Relaxed structures from a DFT study of an adlayer of CH3C on Ni-terminated δ-Ni2Si(100) (axes b < a < c)

They can include metastable forms and reference structures, such as a clean host or a free molecule. Learned potentials proposed many of the starting structures, and made any amorphous part.

A slab (C16H24Ni48Si24), relaxed in rev-vdW-DF2 with the first 32 atoms held:
112
Lattice="10.2355 0 0 -0.551 10.2207 0 0 0 25" pbc="T T F"
Ni 0.311 1.679 6
Ni 7.85 4.234 6
Ni 5.154 6.789 6
Ni 2.457 9.344 6
Ni 4.737 0.949 6.646
Ni 2.041 3.504 6.646
Ni 9.58 6.059 6.646
Ni 6.883 8.614 6.646
Si 9.008 0.055 6.872
Si 6.311 2.61 6.872
Si 3.615 5.165 6.872
Si 0.918 7.72 6.872
Si 2.542 1.332 7.232
Si -0.155 3.887 7.232
Si 7.384 6.443 7.232
Si 4.687 8.998 7.232
Ni 8.507 2.226 7.459
Ni 5.81 4.782 7.459
Ni 3.114 7.337 7.459
Ni 0.417 9.892 7.459
Ni 6.777 0.401 8.104
Ni 4.081 2.956 8.104
Ni 1.384 5.511 8.104
Ni 8.923 8.067 8.104
Ni 0.762 2.154 8.508
Ni 8.3 4.709 8.508
Ni 5.604 7.264 8.508
Ni 2.907 9.819 8.508
Ni 9.268 0.329 9.154
Ni 6.571 2.884 9.154
Ni 3.874 5.439 9.154
Ni 1.178 7.994 9.154
Si 4.985 1.208 9.402
Si 2.273 3.754 9.355
Si 9.816 6.322 9.353
Si 7.137 8.891 9.433
Si 6.068 5.085 9.714
Si 3.391 7.622 9.719
Si 0.654 10.185 9.746
Si 8.763 2.48 9.756
Ni 2.777 1.602 10.022
Ni 0.08 4.144 10.006
Ni 7.637 6.721 10.01
Ni 4.945 9.273 10.019
Ni 7.244 0.827 10.545
Ni 4.519 3.417 10.504
Ni 1.824 5.952 10.501
Ni 9.325 8.566 10.524
Ni 7.849 4.278 11.004
Ni 2.52 9.37 11.01
Ni 0.31 1.683 11.08
Ni 5.232 6.851 11.062
Ni 4.635 1.018 11.741
Ni 1.961 3.589 11.708
Ni 9.52 6.055 11.661
Si 0.959 7.737 11.713
Si 6.293 2.673 11.775
Si 3.664 5.215 11.752
Ni 6.921 8.798 11.804
Si 2.437 1.298 12.339
Ni 8.458 2.257 12.325
Si 10.005 3.834 12.331
Si 7.32 6.387 12.302
Si 4.653 8.93 12.309
Ni 0.462 9.828 12.318
Ni 3.13 7.294 12.4
Ni 5.822 4.761 12.505
Si 9.044 0.107 12.678
Ni 6.67 0.817 13.033
Ni 4.066 3.261 12.955
Ni 1.37 5.822 12.979
Ni 9.128 8.082 12.951
C 5.086 0.048 13.548
C 7.349 7.762 13.493
C 2.446 2.652 13.562
C -0.247 5.185 13.571
C -0.5 9.536 13.909
C 8.205 1.225 13.953
C 2.607 6.558 14.002
C 5.238 3.99 14.062
H 8.18 5.117 14.749
H 2.75 9.914 14.711
C 4.317 0.118 14.823
H 0.675 2.603 14.793
H 5.642 7.806 14.789
C 6.731 7.994 14.826
C 1.744 2.871 14.855
C 9.257 5.343 14.86
H 4.216 1.151 15.194
H 1.802 3.919 15.19
H 6.866 9.033 15.171
H 4.243 6.271 15.325
H 9.351 6.357 15.28
C -0.068 9.528 15.328
C 8.425 1.661 15.36
C 3.176 6.55 15.356
H 8.123 2.711 15.495
C 5.595 3.874 15.484
H 0.642 8.694 15.483
H 0.994 0.236 15.633
H 2.2 2.234 15.636
H 9.667 4.631 15.601
H 7.16 7.314 15.586
H 4.29 9.749 15.599
H 9.478 1.587 15.673
H 5.934 2.842 15.684
H 6.38 4.574 15.819
H 3.129 7.57 15.781
H 2.643 5.865 16.04
H 9.313 9.361 16.008
H 7.829 1.049 16.062
H 4.691 4.025 16.104

A slab (C20H30Ni48Si24), relaxed in rev-vdW-DF2 with the first 32 atoms held:
122
Lattice="10.2355 0 0 -0.551 10.2207 0 0 0 25" pbc="T T F"
Ni 0.311 1.679 6
Ni 7.85 4.234 6
Ni 5.154 6.789 6
Ni 2.457 9.344 6
Ni 4.737 0.949 6.646
Ni 2.041 3.504 6.646
Ni 9.58 6.059 6.646
Ni 6.883 8.614 6.646
Si 9.008 0.055 6.872
Si 6.311 2.61 6.872
Si 3.615 5.165 6.872
Si 0.918 7.72 6.872
Si 2.542 1.332 7.232
Si -0.155 3.887 7.232
Si 7.384 6.443 7.232
Si 4.687 8.998 7.232
Ni 8.507 2.226 7.459
Ni 5.81 4.782 7.459
Ni 3.114 7.337 7.459
Ni 0.417 9.892 7.459
Ni 6.777 0.401 8.104
Ni 4.081 2.956 8.104
Ni 1.384 5.511 8.104
Ni 8.923 8.067 8.104
Ni 0.762 2.154 8.508
Ni 8.3 4.709 8.508
Ni 5.604 7.264 8.508
Ni 2.907 9.819 8.508
Ni 9.268 0.329 9.154
Ni 6.571 2.884 9.154
Ni 3.874 5.439 9.154
Ni 1.178 7.994 9.154
Si 2.282 3.765 9.21
Si 7.124 8.876 9.211
Si 4.995 1.208 9.414
Si 9.837 6.318 9.414
Si 8.734 2.508 9.778
Si 6.058 5.01 9.816
Si 3.341 7.619 9.778
Si 0.665 10.12 9.816
Ni 2.778 1.603 9.873
Ni 0.092 4.14 9.924
Ni 7.62 6.714 9.872
Ni 4.935 9.25 9.925
Ni 7.16 0.886 10.524
Ni 1.767 5.995 10.524
Ni 4.59 3.256 10.664
Ni 9.429 8.366 10.664
Ni 7.984 4.413 11.015
Ni 2.591 9.523 11.015
Ni 0.412 1.738 11.199
Ni 5.254 6.849 11.198
Ni 2.015 3.598 11.413
Ni 6.857 8.709 11.414
Si 9.058 0.112 11.581
Si 3.665 5.222 11.581
Ni 5.023 0.989 11.836
Ni 9.867 6.1 11.836
Si 2.896 1.589 12.155
Si 9.957 3.777 12.219
Si 7.741 6.702 12.154
Si 4.563 8.887 12.22
Ni 8.369 2.212 12.265
Ni 5.798 4.726 12.326
Ni 2.974 7.322 12.265
Ni 0.405 9.832 12.326
Si 6.197 2.566 12.893
Si 0.803 7.673 12.9
C 1.318 1.299 13.011
C 6.162 6.414 13.01
Ni 3.756 3.564 13.19
Ni 8.596 8.678 13.192
Ni 7.258 0.181 13.26
Ni 1.869 5.288 13.261
C -0.017 5.044 13.512
C 4.823 10.155 13.513
C 7.625 1.878 13.978
C 5.401 3.795 14.036
C 2.232 6.986 13.979
C 0.004 8.903 14.038
C 0.851 1.775 14.332
C 5.696 6.888 14.332
H 0.795 2.873 14.377
C 2.629 4.157 14.444
H 5.637 7.987 14.377
C 7.469 9.272 14.444
H 10.088 1.386 14.54
H 4.698 6.498 14.539
H 3.567 0.051 14.653
H 8.411 5.161 14.652
C 4.652 0.212 14.791
C 9.497 5.319 14.791
H 4.785 1.255 15.13
H 1.544 1.456 15.127
H 9.632 6.359 15.135
H 6.389 6.569 15.126
C 7.939 2.152 15.409
C 2.549 7.26 15.409
C 5.648 4.13 15.468
C 0.254 9.239 15.471
H 8.22 3.197 15.585
H 9.828 4.647 15.605
H 2.837 8.305 15.584
H 4.435 9.765 15.607
H 6.684 4.438 15.673
H 1.291 9.541 15.675
H 8.774 1.54 15.778
H 5.004 4.943 15.827
H 3.382 6.644 15.776
H -0.387 10.054 15.83
C 2.477 3.989 15.905
C 7.318 9.104 15.905
H 7.074 1.918 16.055
H 5.432 3.258 16.109
H 1.685 7.032 16.056
H 0.034 8.367 16.112
H 1.434 4.112 16.239
H 6.275 9.232 16.241
H 2.85 3.009 16.251
H 7.686 8.124 16.252
H 3.063 4.761 16.434
H 7.908 9.875 16.433

A slab (C20H30Ni48Si24), relaxed in rev-vdW-DF2 with the first 32 atoms held:
122
Lattice="10.2355 0 0 -0.551 10.2207 0 0 0 25" pbc="T T F"
Ni 0.311 1.679 6
Ni 7.85 4.234 6
Ni 5.154 6.789 6
Ni 2.457 9.344 6
Ni 4.737 0.949 6.646
Ni 2.041 3.504 6.646
Ni 9.58 6.059 6.646
Ni 6.883 8.614 6.646
Si 9.008 0.055 6.872
Si 6.311 2.61 6.872
Si 3.615 5.165 6.872
Si 0.918 7.72 6.872
Si 2.542 1.332 7.232
Si -0.155 3.887 7.232
Si 7.384 6.443 7.232
Si 4.687 8.998 7.232
Ni 8.507 2.226 7.459
Ni 5.81 4.782 7.459
Ni 3.114 7.337 7.459
Ni 0.417 9.892 7.459
Ni 6.777 0.401 8.104
Ni 4.081 2.956 8.104
Ni 1.384 5.511 8.104
Ni 8.923 8.067 8.104
Ni 0.762 2.154 8.508
Ni 8.3 4.709 8.508
Ni 5.604 7.264 8.508
Ni 2.907 9.819 8.508
Ni 9.268 0.329 9.154
Ni 6.571 2.884 9.154
Ni 3.874 5.439 9.154
Ni 1.178 7.994 9.154
Si 2.268 3.752 9.223
Si 7.121 8.867 9.18
Si 4.979 1.204 9.362
Si 9.847 6.311 9.385
Si 8.789 2.539 9.703
Si 6.074 5.028 9.805
Si 3.343 7.601 9.795
Ni 7.648 6.735 9.919
Ni 4.931 9.238 9.894
Si 0.637 10.157 9.868
Ni 2.752 1.598 9.951
Ni 0.115 4.123 10.075
Ni 7.171 0.902 10.465
Ni 1.799 5.955 10.52
Ni 9.385 8.492 10.637
Ni 4.642 3.232 10.689
Ni 8.011 4.47 10.992
Ni 2.541 9.471 10.993
Ni 5.327 6.87 11.242
Ni 6.862 8.816 11.37
Ni 2.159 3.602 11.454
Si 9.179 0.214 11.583
Si 3.737 5.254 11.627
Ni 4.998 0.846 11.703
Ni 9.79 6.245 11.693
Ni 0.598 1.804 12.011
Ni 8.431 2.296 11.965
Si 2.996 1.589 12.242
Si 7.775 6.957 12.239
Si 4.524 8.805 12.2
Ni 5.881 4.743 12.278
Ni 2.882 7.316 12.278
Si 0.136 4.153 12.445
Si 6.278 2.514 12.496
Ni 0.475 9.644 12.551
Ni 7.125 0.353 13.037
C 6.29 6.349 13.078
Ni 3.957 3.534 13.23
C 9.636 2.725 13.294
Si 0.76 7.447 13.307
Ni 8.466 8.971 13.314
C 1.726 0.945 13.4
Ni 2.16 5.186 13.425
C 4.833 10.089 13.463
C 0.117 5.67 13.586
C 5.721 3.564 13.894
C 2.414 6.961 14.086
C -0.161 8.767 14.227
C 5.793 6.743 14.419
C 7.303 9.702 14.448
H 5.569 7.821 14.466
C 2.981 4.119 14.616
H 3.055 9.975 14.597
C 4.644 0.088 14.728
C 9.251 2.367 14.69
H 8.732 4.81 14.745
H 4.877 6.192 14.655
H 9.293 1.275 14.828
C 1.691 1.416 14.808
H 1.652 2.517 14.79
C 9.51 5.575 14.848
H 8.201 2.629 14.862
H 4.641 1.155 15.016
H 9.002 6.528 15.067
H 6.554 6.533 15.192
C 6.135 3.778 15.312
H 0.844 1.065 15.392
H 2.599 1.151 15.365
H 7.169 4.138 15.412
H 9.858 2.861 15.466
C 2.737 7.259 15.515
H 4.519 9.731 15.563
H -0.106 5.307 15.724
H 2.817 8.337 15.702
C 0.07 8.986 15.694
H 5.509 4.511 15.838
H 6.066 2.829 15.877
H 3.676 6.81 15.871
H 1.115 9.214 15.942
C 7.029 9.721 15.9
C 2.953 4.049 16.092
H 9.702 9.797 16.125
H 7.122 0.447 16.237
H 1.933 6.88 16.171
H 6.332 8.904 16.159
H -0.197 8.069 16.251
H 3.348 3.095 16.481
H 1.932 4.199 16.49
H 3.574 4.859 16.515
H 7.937 9.538 16.495

A slab (C20H30Ni48Si24), relaxed in rev-vdW-DF2 with the first 32 atoms held:
122
Lattice="10.2355 0 0 -0.551 10.2207 0 0 0 25" pbc="T T F"
Ni 0.311 1.679 6
Ni 7.85 4.234 6
Ni 5.154 6.789 6
Ni 2.457 9.344 6
Ni 4.737 0.949 6.646
Ni 2.041 3.504 6.646
Ni 9.58 6.059 6.646
Ni 6.883 8.614 6.646
Si 9.008 0.055 6.872
Si 6.311 2.61 6.872
Si 3.615 5.165 6.872
Si 0.918 7.72 6.872
Si 2.542 1.332 7.232
Si -0.155 3.887 7.232
Si 7.384 6.443 7.232
Si 4.687 8.998 7.232
Ni 8.507 2.226 7.459
Ni 5.81 4.782 7.459
Ni 3.114 7.337 7.459
Ni 0.417 9.892 7.459
Ni 6.777 0.401 8.104
Ni 4.081 2.956 8.104
Ni 1.384 5.511 8.104
Ni 8.923 8.067 8.104
Ni 0.762 2.154 8.508
Ni 8.3 4.709 8.508
Ni 5.604 7.264 8.508
Ni 2.907 9.819 8.508
Ni 9.268 0.329 9.154
Ni 6.571 2.884 9.154
Ni 3.874 5.439 9.154
Ni 1.178 7.994 9.154
Si 2.267 3.752 9.223
Si 7.121 8.868 9.18
Si 4.979 1.204 9.361
Si 9.847 6.311 9.385
Si 8.789 2.539 9.703
Si 6.074 5.028 9.805
Si 3.343 7.602 9.794
Ni 7.648 6.736 9.919
Ni 4.931 9.238 9.895
Si 0.637 10.157 9.868
Ni 2.752 1.598 9.95
Ni 0.115 4.123 10.075
Ni 7.171 0.902 10.465
Ni 1.799 5.956 10.521
Ni 9.385 8.492 10.636
Ni 4.641 3.231 10.688
Ni 8.012 4.47 10.993
Ni 2.542 9.472 10.992
Ni 5.326 6.871 11.243
Ni 6.862 8.816 11.37
Ni 2.159 3.603 11.454
Si 9.179 0.214 11.583
Si 3.737 5.254 11.626
Ni 4.998 0.846 11.702
Ni 9.789 6.246 11.693
Ni 0.597 1.806 12.01
Ni 8.43 2.295 11.965
Si 2.996 1.59 12.241
Si 7.774 6.955 12.239
Si 4.524 8.807 12.202
Ni 5.881 4.742 12.276
Ni 2.883 7.317 12.277
Si 0.135 4.154 12.447
Si 6.278 2.513 12.496
Ni 0.476 9.647 12.55
Ni 7.127 0.351 13.039
C 6.288 6.347 13.077
Ni 3.956 3.535 13.23
C 9.634 2.727 13.294
Si 0.761 7.449 13.306
Ni 8.469 8.967 13.309
C 1.725 0.948 13.4
Ni 2.16 5.188 13.425
C 4.833 10.092 13.465
C 0.119 5.672 13.587
C 5.721 3.563 13.894
C 2.416 6.964 14.085
C -0.158 8.77 14.225
C 5.789 6.739 14.418
C 7.305 9.693 14.446
H 5.56 7.816 14.464
C 2.981 4.122 14.616
H 3.054 9.982 14.598
C 4.642 0.101 14.726
C 9.247 2.367 14.69
H 4.876 6.185 14.654
H 9.29 1.275 14.827
C 1.688 1.421 14.808
H 1.649 2.522 14.788
H 8.74 4.808 14.755
H 8.197 2.627 14.86
C 9.514 5.578 14.851
H 4.634 1.171 15.002
H 9.001 6.53 15.066
H 6.551 6.534 15.192
C 6.137 3.777 15.311
H 0.842 1.07 15.391
H 2.596 1.157 15.365
H 7.169 4.142 15.409
H 9.853 2.861 15.467
C 2.739 7.266 15.512
H 4.519 9.756 15.569
H -0.099 5.319 15.727
H 2.82 8.345 15.695
C 0.071 8.992 15.692
H 5.508 4.507 15.84
H 6.073 2.827 15.875
H 3.678 6.817 15.869
H 1.115 9.224 15.94
C 7.033 9.697 15.898
C 2.953 4.054 16.092
H 6.285 8.92 16.137
H 9.699 9.801 16.121
H 1.935 6.89 16.171
H -0.192 8.073 16.25
H 7.181 0.442 16.253
H 3.348 3.101 16.483
H 1.932 4.205 16.489
H 3.574 4.864 16.515
H 7.925 9.446 16.492

A slab (C22H33Ni48Si24), relaxed in rev-vdW-DF2 with the first 32 atoms held:
127
Lattice="10.2355 0 0 -0.551 10.2207 0 0 0 25" pbc="T T F"
Ni 0.311 1.679 6
Ni 7.85 4.234 6
Ni 5.154 6.789 6
Ni 2.457 9.344 6
Ni 4.737 0.949 6.646
Ni 2.041 3.504 6.646
Ni 9.58 6.059 6.646
Ni 6.883 8.614 6.646
Si 9.008 0.055 6.872
Si 6.311 2.61 6.872
Si 3.615 5.165 6.872
Si 0.918 7.72 6.872
Si 2.542 1.332 7.232
Si -0.155 3.887 7.232
Si 7.384 6.443 7.232
Si 4.687 8.998 7.232
Ni 8.507 2.226 7.459
Ni 5.81 4.782 7.459
Ni 3.114 7.337 7.459
Ni 0.417 9.892 7.459
Ni 6.777 0.401 8.104
Ni 4.081 2.956 8.104
Ni 1.384 5.511 8.104
Ni 8.923 8.067 8.104
Ni 0.762 2.154 8.508
Ni 8.3 4.709 8.508
Ni 5.604 7.264 8.508
Ni 2.907 9.819 8.508
Ni 9.268 0.329 9.154
Ni 6.571 2.884 9.154
Ni 3.874 5.439 9.154
Ni 1.178 7.994 9.154
Si 7.123 8.885 9.203
Si 2.29 3.787 9.302
Si 5.007 1.223 9.423
Si 9.828 6.325 9.38
Si 8.755 2.496 9.779
Si 6.059 5.023 9.791
Si 3.308 7.633 9.836
Si 0.739 10.066 9.8
Ni 2.791 1.6 9.898
Ni 0.09 4.16 9.9
Ni 7.601 6.696 9.864
Ni 4.944 9.278 9.952
Ni 4.493 3.421 10.528
Ni 9.324 8.448 10.463
Ni 7.231 0.914 10.62
Ni 1.705 5.978 10.615
Ni 0.453 1.575 11.008
Ni 8.008 4.342 11.022
Ni 5.111 6.91 11.198
Ni 2.729 9.561 11.178
Ni 6.88 8.65 11.393
Ni 1.926 3.467 11.537
Si 9.167 0.014 11.628
Si 3.627 5.199 11.653
Ni 9.525 6.362 11.706
Ni 5.054 1.424 11.779
Si 2.847 1.557 12.199
Si -0.176 4.16 12.21
Si 7.308 6.478 12.159
Ni 8.707 2.216 12.312
Ni 5.882 4.713 12.265
Ni 0.431 9.325 12.332
Si 4.94 9.467 12.346
Ni 2.913 7.252 12.411
C 0.419 2.459 12.737
C 4.636 7.774 12.985
C 1.991 10.132 12.95
Si 6.527 2.573 13.087
Ni 3.936 3.475 13.195
Ni 8.473 8.363 13.158
Ni 7.609 0.122 13.309
Si 0.699 7.203 13.314
Ni 2.041 5.028 13.412
C -0.027 5.465 13.519
C 5.741 0.749 13.572
C 7.966 1.839 14.05
C 5.622 3.925 13.995
C 0.718 2.008 14.138
C -0.173 8.607 14.12
C 2.283 6.712 14.19
H 0.264 1.027 14.313
H 1.789 1.903 14.345
C 5.125 7.251 14.283
H 3.558 9.604 14.316
C 2.479 9.739 14.292
H 4.798 6.22 14.413
H 6.227 7.263 14.357
C 2.848 3.884 14.55
C 7.479 9.054 14.474
H 8.52 4.662 14.591
H 2.089 8.774 14.566
C 9.383 5.313 14.783
H 0.33 2.732 14.866
C 5.261 0.998 14.996
H 4.263 1.447 15.004
H 2.745 0.242 15.073
H 4.74 7.858 15.119
H 8.995 6.277 15.155
C 5.923 4.391 15.394
H 5.898 1.715 15.52
C 8.308 2.023 15.492
H 6.859 4.966 15.45
H 5.234 0.089 15.617
H -0.257 4.851 15.593
C -0.069 8.987 15.573
C 2.538 6.81 15.669
H 9.184 1.44 15.812
H 8.492 3.073 15.76
H 5.144 5.044 15.81
H -0.511 9.967 15.809
C 7.179 8.892 15.912
C 2.693 3.612 15.995
H 3.4 6.215 16.001
H 2.711 7.836 16.033
H 0.952 9.003 15.97
H 7.476 1.686 16.134
H 6.02 3.545 16.096
H 6.109 9.051 16.111
H 2.822 2.541 16.233
H 1.654 6.429 16.211
H 9.629 8.238 16.178
H 7.458 7.899 16.305
H 1.718 3.944 16.393
H 7.718 9.655 16.498
H 3.476 4.149 16.558

A slab (C22H33Ni48Si24), relaxed in rev-vdW-DF2 with the first 32 atoms held:
127
Lattice="10.2355 0 0 -0.551 10.2207 0 0 0 25" pbc="T T F"
Ni 0.311 1.679 6
Ni 7.85 4.234 6
Ni 5.154 6.789 6
Ni 2.457 9.344 6
Ni 4.737 0.949 6.646
Ni 2.041 3.504 6.646
Ni 9.58 6.059 6.646
Ni 6.883 8.614 6.646
Si 9.008 0.055 6.872
Si 6.311 2.61 6.872
Si 3.615 5.165 6.872
Si 0.918 7.72 6.872
Si 2.542 1.332 7.232
Si -0.155 3.887 7.232
Si 7.384 6.443 7.232
Si 4.687 8.998 7.232
Ni 8.507 2.226 7.459
Ni 5.81 4.782 7.459
Ni 3.114 7.337 7.459
Ni 0.417 9.892 7.459
Ni 6.777 0.401 8.104
Ni 4.081 2.956 8.104
Ni 1.384 5.511 8.104
Ni 8.923 8.067 8.104
Ni 0.762 2.154 8.508
Ni 8.3 4.709 8.508
Ni 5.604 7.264 8.508
Ni 2.907 9.819 8.508
Ni 9.268 0.329 9.154
Ni 6.571 2.884 9.154
Ni 3.874 5.439 9.154
Ni 1.178 7.994 9.154
Si 7.123 8.886 9.216
Si 2.289 3.796 9.278
Si 9.828 6.328 9.359
Si 5.011 1.215 9.466
Ni 2.77 1.606 9.827
Si 8.753 2.496 9.779
Si 6.05 5.003 9.809
Si 3.318 7.647 9.848
Si 0.743 10.065 9.814
Ni 0.092 4.175 9.886
Ni 7.596 6.69 9.854
Ni 4.956 9.272 9.98
Ni 9.329 8.443 10.452
Ni 7.235 0.894 10.619
Ni 4.49 3.366 10.555
Ni 1.72 6.011 10.632
Ni 0.441 1.602 11.004
Ni 8.02 4.347 11.005
Ni 5.147 6.863 11.193
Ni 2.789 9.609 11.215
Ni 6.9 8.622 11.411
Ni 1.914 3.531 11.504
Si 9.187 0.011 11.612
Si 3.657 5.186 11.651
Ni 9.533 6.36 11.674
Ni 5.082 1.341 11.836
Si 2.855 1.638 12.089
Si 7.318 6.424 12.148
Si -0.194 4.174 12.202
Ni 8.652 2.206 12.316
Ni 5.917 4.623 12.303
Ni 0.476 9.325 12.294
Ni 2.977 7.271 12.412
Si 4.955 9.395 12.404
C 0.343 2.48 12.73
C 2.497 0.039 12.909
C 4.71 7.694 13.016
Ni 8.56 8.314 13.115
Si 6.468 2.424 13.227
Ni 3.926 3.466 13.201
Si 0.769 7.189 13.235
Ni 7.706 0.058 13.345
Ni 2.073 5.067 13.415
C -0.008 5.48 13.501
C 5.822 0.576 13.691
C 8.004 1.795 14.083
C 0.693 2.076 14.124
C 5.604 3.826 14.052
C -0.073 8.595 14.067
C 2.346 6.769 14.166
C 2.949 0.006 14.317
H 0.3 1.075 14.34
H 1.773 2.06 14.292
C 5.21 7.14 14.297
H 4.855 6.116 14.419
H 6.312 7.114 14.352
H 3.625 0.837 14.494
C 7.594 8.96 14.472
C 2.849 3.904 14.554
H 8.479 4.799 14.568
H 2.871 9.28 14.596
H 0.287 2.792 14.847
C 9.399 5.371 14.767
H 2.114 0.187 14.996
H 4.863 7.746 15.148
C 5.529 0.563 15.198
H 9.088 6.352 15.16
H 4.948 1.435 15.538
C 8.366 2.054 15.511
C 5.89 4.227 15.474
C 0.057 8.904 15.53
H 4.451 9.882 15.535
H 6.924 4.583 15.605
H 9.961 4.851 15.565
C 2.588 6.914 15.636
H 8.721 3.082 15.665
H 6.468 0.587 15.754
H -0.356 9.885 15.821
H 9.138 1.374 15.906
H 5.242 5.03 15.855
C 7.344 8.722 15.909
H 1.084 8.862 15.901
C 2.684 3.643 16
H 3.431 6.306 15.994
H 2.792 7.95 15.956
H 9.748 8.142 16.112
H 6.274 8.782 16.145
H 7.486 1.96 16.168
H 5.762 3.369 16.159
H 1.692 6.579 16.19
H 2.863 2.584 16.257
H 7.708 7.737 16.252
H 1.683 3.931 16.37
H 7.84 9.501 16.516
H 3.419 4.239 16.568

A slab (C22H33Ni48Si24), relaxed in rev-vdW-DF2 with the first 32 atoms held:
127
Lattice="10.2355 0 0 -0.551 10.2207 0 0 0 25" pbc="T T F"
Ni 0.311 1.679 6
Ni 7.85 4.234 6
Ni 5.154 6.789 6
Ni 2.457 9.344 6
Ni 4.737 0.949 6.646
Ni 2.041 3.504 6.646
Ni 9.58 6.059 6.646
Ni 6.883 8.614 6.646
Si 9.008 0.055 6.872
Si 6.311 2.61 6.872
Si 3.615 5.165 6.872
Si 0.918 7.72 6.872
Si 2.542 1.332 7.232
Si -0.155 3.887 7.232
Si 7.384 6.443 7.232
Si 4.687 8.998 7.232
Ni 8.507 2.226 7.459
Ni 5.81 4.782 7.459
Ni 3.114 7.337 7.459
Ni 0.417 9.892 7.459
Ni 6.777 0.401 8.104
Ni 4.081 2.956 8.104
Ni 1.384 5.511 8.104
Ni 8.923 8.067 8.104
Ni 0.762 2.154 8.508
Ni 8.3 4.709 8.508
Ni 5.604 7.264 8.508
Ni 2.907 9.819 8.508
Ni 9.268 0.329 9.154
Ni 6.571 2.884 9.154
Ni 3.874 5.439 9.154
Ni 1.178 7.994 9.154
Si 7.118 8.884 9.213
Si 2.295 3.79 9.286
Si 9.826 6.333 9.371
Si 5.014 1.199 9.507
Ni 2.765 1.601 9.796
Si 8.768 2.543 9.763
Si 6.056 4.996 9.831
Si 3.34 7.622 9.825
Si 0.719 10.065 9.822
Ni 0.111 4.186 9.898
Ni 7.587 6.698 9.868
Ni 4.947 9.257 9.984
Ni 9.292 8.458 10.477
Ni 7.252 0.976 10.602
Ni 4.549 3.242 10.647
Ni 1.8 5.971 10.557
Ni 0.466 1.659 10.977
Ni 8.056 4.424 11.043
Ni 2.736 9.579 11.182
Ni 5.263 6.883 11.26
Ni 6.857 8.784 11.425
Ni 1.956 3.534 11.535
Si 9.213 0.092 11.602
Si 3.674 5.205 11.634
Ni 9.814 6.437 11.714
Ni 5.221 1.029 11.972
Si 2.999 1.639 12.029
Si 7.683 6.773 12.142
Si -0.142 4.245 12.23
Ni 8.727 2.265 12.287
Ni 5.829 4.694 12.275
Ni 0.529 9.3 12.279
Ni 2.977 7.319 12.365
Si 4.629 8.927 12.401
C 0.41 2.54 12.709
Si 6.539 2.597 12.848
C 2.492 0.1 12.88
C 6.189 6.343 13.039
Ni 7.483 0.225 13.247
Ni 3.922 3.421 13.198
Ni 8.634 8.639 13.165
Si 0.862 7.268 13.43
Ni 2.175 5.133 13.457
C 0.098 5.533 13.561
C 5.102 10.176 13.689
C 7.884 1.899 13.996
C 5.596 3.734 13.982
C 0.688 2.126 14.113
C 2.51 6.852 14.194
C -0.07 8.629 14.191
C 2.853 0.084 14.316
H 0.287 1.121 14.303
H 1.757 2.126 14.334
C 5.737 6.772 14.372
H 5.596 7.863 14.419
C 7.554 9.211 14.434
H 8.519 4.861 14.548
H 3.505 0.922 14.555
C 2.882 3.905 14.57
H 4.775 6.315 14.598
H 2.741 9.356 14.628
H 0.231 2.833 14.816
C 9.44 5.416 14.79
H 1.966 0.254 14.919
C 5.451 0.354 15.14
H 6.473 6.503 15.145
H 5.03 1.368 15.206
H 9.131 6.398 15.184
C 8.251 2.112 15.422
C 5.871 4.041 15.418
H 8.587 3.133 15.644
H 6.899 4.383 15.603
H 9.96 4.877 15.604
C 0.088 8.976 15.647
H 6.399 0.414 15.673
H 9.053 1.431 15.746
C 2.836 7.039 15.652
H 4.257 9.9 15.724
H 5.2 4.806 15.827
H 3.169 8.064 15.89
C 7.355 8.929 15.875
H -0.289 9.973 15.938
H 5.715 3.137 16.032
C 2.71 3.666 16.019
H 3.627 6.373 16.029
H 1.117 8.891 16.012
H 7.389 1.92 16.082
H 6.297 8.839 16.149
H 7.849 7.994 16.179
H 9.752 8.24 16.237
H 3.034 2.656 16.331
H 1.658 3.808 16.327
H 1.944 6.842 16.274
H 7.773 9.745 16.494
H 3.303 4.396 16.598
